Relaxed surfaces of LaThPd6S4Se4 (P23)

Miller indices refer to the conventional cell with roughly a = 6.9 Å. A slab's termination, or an adsorbate's site, needn't be the most stable one. Unless it was free, the lattice is the bulk crystal's, which may come from another functional.

A (211) slab (3 La, 18 Pd, 12 S, 12 Se and 3 Th atoms), relaxed in RPBE with the first 20 atoms held:
48
Lattice="9.9157 0 0 0 12.1442 0 0 0 24.2729" pbc="T T F"
Se 2.461 1.019 10.728
Se 7.454 1.019 10.728
S 2.54 7.059 10.682
S 7.375 7.059 10.682
Pd 6.287 3.109 11.382
Pd 3.808 9.035 11.485
Pd 2.479 4.987 12.046
Th 0 2.024 12.149
Se 0 5.039 12.149
Se 4.958 5.067 12.129
La 0 8.096 12.149
S 0 11.208 12.149
S 4.958 11.107 12.22
Pd 7.437 11.205 12.252
Pd 6.108 7.157 12.813
Pd 3.629 0.939 12.916
S 2.417 3.011 13.545
S 7.498 3.011 13.545
Se 2.496 9.115 13.59
Se 7.419 9.115 13.59
Se 2.525 5.142 7.829
S 7.497 11.238 8.141
Pd 8.95 0.864 8.836
Pd 1.106 6.924 8.875
Se 4.878 9.04 9.114
Se 9.887 9.129 9.077
S 4.98 3.157 9.279
S 0.085 3.04 9.395
Pd 2.521 3.207 9.433
Pd 7.422 9.179 9.388
Th 4.782 6.023 9.482
La 5.105 12.028 9.489
Pd 8.786 5.076 9.968
Pd 0.991 11.178 10.036
Pd 1.06 11.15 14.222
Pd 8.866 5.003 14.368
Pd 7.364 0.872 14.846
Th 5.095 10.147 14.789
La 4.689 4.084 14.872
Pd 2.463 6.994 14.94
S 0.051 7.066 15.005
S 4.915 7.166 14.997
Se 4.81 0.939 15.212
Se 9.838 0.996 15.16
Pd 1.044 3.224 15.397
Pd 8.893 9.205 15.5
S 7.387 10.985 16.169
Se 2.408 5.012 16.478

A (211) slab (3 La, 18 Pd, 12 S, 12 Se and 3 Th atoms), relaxed in RPBE with the first 30 atoms held:
48
Lattice="9.9157 0 0 0 12.1442 0 0 0 24.2729" pbc="T T F"
Se 2.525 5.142 6.579
S 7.497 11.238 6.891
Pd 8.95 0.864 7.586
Pd 1.106 6.924 7.625
Se 9.887 9.129 7.827
Se 4.878 9.04 7.864
S 4.98 3.157 8.029
S 0.085 3.04 8.145
Pd 7.422 9.179 8.138
Pd 2.521 3.207 8.183
Th 4.782 6.023 8.232
La 5.105 12.028 8.239
Pd 8.786 5.076 8.718
Pd 0.991 11.178 8.786
S 2.54 7.059 9.432
S 7.375 7.059 9.432
Se 2.461 1.019 9.478
Se 7.454 1.019 9.478
Pd 6.287 3.109 10.132
Pd 3.808 9.035 10.235
Pd 2.479 4.987 10.796
Th 0 2.024 10.899
Se 0 5.039 10.899
Se 4.958 5.067 10.879
La 0 8.096 10.899
S 0 11.208 10.899
S 4.958 11.107 10.97
Pd 7.437 11.205 11.002
Pd 6.108 7.157 11.563
Pd 3.629 0.939 11.666
S 2.449 2.948 12.174
Se 7.491 9.052 12.246
S 7.448 3.055 12.424
Se 2.508 9.203 12.463
Pd 1.015 11.183 12.997
Pd 8.891 5.003 13.137
Th 5.195 10.098 13.526
Pd 7.359 0.887 13.628
La 4.679 4.017 13.604
Pd 2.474 7.016 13.702
S 4.933 7.153 13.746
S 0.07 7.063 13.768
Se 9.827 1.035 13.922
Se 4.797 0.893 13.975
Pd 1.085 3.229 14.061
Pd 8.896 9.192 14.219
S 7.426 10.978 14.923
Se 2.418 4.999 15.194

A (211) slab with O added as an adsorbate (3 La, 1 O, 18 Pd, 12 S, 12 Se and 3 Th atoms), relaxed in RPBE with the first 30 atoms held:
49
Lattice="9.9157 0 0 0 12.1442 0 0 0 24.2729" pbc="T T F"
Se 2.408 5.012 6.545
S 7.387 10.985 6.854
Pd 8.893 9.205 7.523
Pd 1.044 3.224 7.626
Se 4.81 0.939 7.811
Se 9.838 0.996 7.863
S 0.051 7.066 8.018
S 4.915 7.166 8.026
Pd 2.463 6.994 8.083
Pd 7.364 0.872 8.177
La 4.689 4.084 8.15
Th 5.095 10.147 8.234
Pd 8.866 5.003 8.655
Pd 1.06 11.15 8.801
Se 2.496 9.115 9.432
Se 7.419 9.115 9.432
S 2.417 3.011 9.478
S 7.498 3.011 9.478
Pd 3.629 0.939 10.107
Pd 6.108 7.157 10.21
S 4.958 11.107 10.803
Pd 7.437 11.205 10.771
Th 0 2.024 10.874
Se 0 5.039 10.874
Se 4.958 5.067 10.894
La 0 8.096 10.874
S 0 11.208 10.874
Pd 2.479 4.987 10.977
Pd 3.808 9.035 11.538
Pd 6.287 3.109 11.641
Se 7.472 1.064 12.241
S 2.532 7.088 12.156
S 7.455 7.155 12.246
Se 2.462 0.944 12.369
Pd 8.64 5.085 12.996
Pd 0.958 11.187 12.998
Pd 2.453 3.168 13.521
S 0.028 3.056 13.596
Pd 7.467 9.207 13.591
La 5.156 11.994 13.552
S 4.872 2.906 13.666
Th 5.358 5.76 13.817
Se 4.932 9.012 13.85
Pd 1.236 6.995 14.043
Se 0.008 9.144 13.966
Pd 8.916 0.897 14.166
O 7.083 5.268 14.629
S 7.553 11.236 14.885
Se 2.548 5.167 15.024

A (211) slab with O added as an adsorbate (3 La, 1 O, 18 Pd, 12 S, 12 Se and 3 Th atoms), relaxed in RPBE with the first 30 atoms held:
49
Lattice="9.9157 0 0 0 12.1442 0 0 0 24.2729" pbc="T T F"
Se 2.525 5.142 6.579
S 7.497 11.238 6.891
Pd 8.95 0.864 7.586
Pd 1.106 6.924 7.625
Se 9.887 9.129 7.827
Se 4.878 9.04 7.864
S 4.98 3.157 8.029
S 0.085 3.04 8.145
Pd 7.422 9.179 8.138
Pd 2.521 3.207 8.183
Th 4.782 6.023 8.232
La 5.105 12.028 8.239
Pd 8.786 5.076 8.718
Pd 0.991 11.178 8.786
S 2.54 7.059 9.432
S 7.375 7.059 9.432
Se 2.461 1.019 9.478
Se 7.454 1.019 9.478
Pd 6.287 3.109 10.132
Pd 3.808 9.035 10.235
Pd 2.479 4.987 10.796
Th 0 2.024 10.899
Se 0 5.039 10.899
Se 4.958 5.067 10.879
La 0 8.096 10.899
S 0 11.208 10.899
S 4.958 11.107 10.97
Pd 7.437 11.205 11.002
Pd 6.108 7.157 11.563
Pd 3.629 0.939 11.666
S 2.463 2.961 12.168
Se 7.422 9.104 12.281
S 7.501 3.082 12.385
Se 2.537 9.148 12.406
Pd 1.08 11.144 12.957
Pd 8.911 5.02 13.125
Pd 7.496 0.904 13.542
La 4.714 4.027 13.638
Pd 2.488 6.952 13.629
S 4.937 6.982 13.693
S 0.099 7.045 13.785
Se 0.017 1.011 13.901
Se 4.931 0.993 13.87
Pd 1.119 3.218 14.051
Pd 8.981 9.225 14.108
Th 5.029 10.045 14.173
S 7.721 11.051 14.873
Se 2.403 4.997 15.181
O 4.19 9.948 15.851

A (211) slab (3 La, 18 Pd, 12 S, 12 Se and 3 Th atoms), relaxed in RPBE with the first 30 atoms held:
48
Lattice="9.9157 0 0 0 12.1442 0 0 0 24.2729" pbc="T T F"
Se 2.408 5.012 6.545
S 7.387 10.985 6.854
Pd 8.893 9.205 7.523
Pd 1.044 3.224 7.626
Se 4.81 0.939 7.811
Se 9.838 0.996 7.863
S 0.051 7.066 8.018
S 4.915 7.166 8.026
Pd 2.463 6.994 8.083
Pd 7.364 0.872 8.177
La 4.689 4.084 8.15
Th 5.095 10.147 8.234
Pd 8.866 5.003 8.655
Pd 1.06 11.15 8.801
Se 2.496 9.115 9.432
Se 7.419 9.115 9.432
S 2.417 3.011 9.478
S 7.498 3.011 9.478
Pd 3.629 0.939 10.107
Pd 6.108 7.157 10.21
S 4.958 11.107 10.803
Pd 7.437 11.205 10.771
Th 0 2.024 10.874
Se 0 5.039 10.874
Se 4.958 5.067 10.894
La 0 8.096 10.874
S 0 11.208 10.874
Pd 2.479 4.987 10.977
Pd 3.808 9.035 11.538
Pd 6.287 3.109 11.641
Se 7.491 1.081 12.244
S 2.508 7.122 12.169
Se 2.477 0.975 12.398
S 7.313 6.996 12.54
Pd 0.942 11.177 13.01
Pd 8.819 5.088 13.088
Th 4.67 6.072 13.532
La 5.166 12.072 13.536
S 0.092 3.044 13.631
Pd 2.514 3.204 13.603
S 4.974 3.182 13.74
Pd 7.402 9.165 13.699
Se 4.842 9.078 13.933
Se 9.868 9.118 13.959
Pd 1.131 6.937 14.058
Pd 8.933 0.885 14.185
S 7.509 11.252 14.904
Se 2.471 5.156 15.193

A (211) slab with CO added as an adsorbate (1 C, 3 La, 1 O, 18 Pd, 12 S, 12 Se and 3 Th atoms), relaxed in RPBE with the first 30 atoms held:
50
Lattice="9.9157 0 0 0 12.1442 0 0 0 24.2729" pbc="T T F"
Se 2.525 5.142 6.579
S 7.497 11.238 6.891
Pd 8.95 0.864 7.586
Pd 1.106 6.924 7.625
Se 9.887 9.129 7.827
Se 4.878 9.04 7.864
S 4.98 3.157 8.029
S 0.085 3.04 8.145
Pd 7.422 9.179 8.138
Pd 2.521 3.207 8.183
Th 4.782 6.023 8.232
La 5.105 12.028 8.239
Pd 8.786 5.076 8.718
Pd 0.991 11.178 8.786
S 2.54 7.059 9.432
S 7.375 7.059 9.432
Se 2.461 1.019 9.478
Se 7.454 1.019 9.478
Pd 6.287 3.109 10.132
Pd 3.808 9.035 10.235
Pd 2.479 4.987 10.796
Th 0 2.024 10.899
Se 0 5.039 10.899
Se 4.958 5.067 10.879
La 0 8.096 10.899
S 0 11.208 10.899
S 4.958 11.107 10.97
Pd 7.437 11.205 11.002
Pd 6.108 7.157 11.563
Pd 3.629 0.939 11.666
S 2.473 2.948 12.219
Se 7.497 9.054 12.263
S 7.418 3.037 12.39
Se 2.506 9.205 12.453
Pd 1.012 11.171 12.999
Pd 8.835 5.031 13.272
Th 5.191 10.084 13.531
Pd 7.328 0.898 13.613
La 4.709 4.022 13.619
Pd 2.494 7.053 13.745
S 0.083 7.177 13.733
S 4.948 7.161 13.754
Se 9.804 1.027 13.882
Se 4.776 0.887 13.96
Pd 0.993 3.327 14.114
Pd 8.9 9.268 14.246
S 7.396 11.016 14.935
C 9.316 4.113 15.06
Se 2.513 5.052 15.249
O 8.716 4.135 16.07

A (211) slab with CO added as an adsorbate (1 C, 3 La, 1 O, 18 Pd, 12 S, 12 Se and 3 Th atoms), relaxed in RPBE with the first 30 atoms held:
50
Lattice="9.9157 0 0 0 12.1442 0 0 0 24.2729" pbc="T T F"
Se 2.408 5.012 6.545
S 7.387 10.985 6.854
Pd 8.893 9.205 7.523
Pd 1.044 3.224 7.626
Se 4.81 0.939 7.811
Se 9.838 0.996 7.863
S 0.051 7.066 8.018
S 4.915 7.166 8.026
Pd 2.463 6.994 8.083
Pd 7.364 0.872 8.177
La 4.689 4.084 8.15
Th 5.095 10.147 8.234
Pd 8.866 5.003 8.655
Pd 1.06 11.15 8.801
Se 2.496 9.115 9.432
Se 7.419 9.115 9.432
S 2.417 3.011 9.478
S 7.498 3.011 9.478
Pd 3.629 0.939 10.107
Pd 6.108 7.157 10.21
S 4.958 11.107 10.803
Pd 7.437 11.205 10.771
Th 0 2.024 10.874
Se 0 5.039 10.874
Se 4.958 5.067 10.894
La 0 8.096 10.874
S 0 11.208 10.874
Pd 2.479 4.987 10.977
Pd 3.808 9.035 11.538
Pd 6.287 3.109 11.641
S 2.545 7.126 12.228
Se 7.503 1.081 12.252
Se 2.478 0.961 12.383
S 7.287 7.027 12.51
Pd 0.957 11.156 12.999
Pd 8.825 5.115 13.235
Th 4.709 6.061 13.543
La 5.171 12.105 13.545
S 0.12 2.954 13.628
Pd 2.548 3.153 13.643
S 5.004 3.164 13.75
Pd 7.377 9.167 13.679
Se 4.827 9.093 13.916
Se 9.846 9.11 13.927
Pd 1.026 6.812 14.115
Pd 8.95 0.834 14.197
S 7.493 11.232 14.91
C 9.328 6.013 15.031
Se 2.568 5.096 15.236
O 8.758 5.973 16.056

A (211) slab with CO added as an adsorbate (1 C, 3 La, 1 O, 18 Pd, 12 S, 12 Se and 3 Th atoms), relaxed in RPBE with the first 30 atoms held:
50
Lattice="9.9157 0 0 0 12.1442 0 0 0 24.2729" pbc="T T F"
Se 2.525 5.142 6.579
S 7.497 11.238 6.891
Pd 8.95 0.864 7.586
Pd 1.106 6.924 7.625
Se 9.887 9.129 7.827
Se 4.878 9.04 7.864
S 4.98 3.157 8.029
S 0.085 3.04 8.145
Pd 7.422 9.179 8.138
Pd 2.521 3.207 8.183
Th 4.782 6.023 8.232
La 5.105 12.028 8.239
Pd 8.786 5.076 8.718
Pd 0.991 11.178 8.786
S 2.54 7.059 9.432
S 7.375 7.059 9.432
Se 2.461 1.019 9.478
Se 7.454 1.019 9.478
Pd 6.287 3.109 10.132
Pd 3.808 9.035 10.235
Pd 2.479 4.987 10.796
Th 0 2.024 10.899
Se 0 5.039 10.899
Se 4.958 5.067 10.879
La 0 8.096 10.899
S 0 11.208 10.899
S 4.958 11.107 10.97
Pd 7.437 11.205 11.002
Pd 6.108 7.157 11.563
Pd 3.629 0.939 11.666
S 2.446 2.947 12.176
Se 7.52 9.058 12.324
S 7.43 3.013 12.413
Se 2.481 9.221 12.448
Pd 1.149 11.337 12.92
Pd 8.86 4.937 13.13
Th 5.157 10.087 13.512
Pd 7.323 0.876 13.643
La 4.672 3.997 13.602
S 0.029 7.009 13.701
Pd 2.453 7.017 13.702
S 4.908 7.145 13.727
Se 9.814 1.052 13.937
Se 4.765 0.886 13.984
Pd 1.077 3.238 14.065
Pd 8.778 9.116 14.485
S 7.256 11.025 15.036
Se 2.417 5.005 15.193
C 9.73 9.202 16.157
O 0.375 9.284 17.156
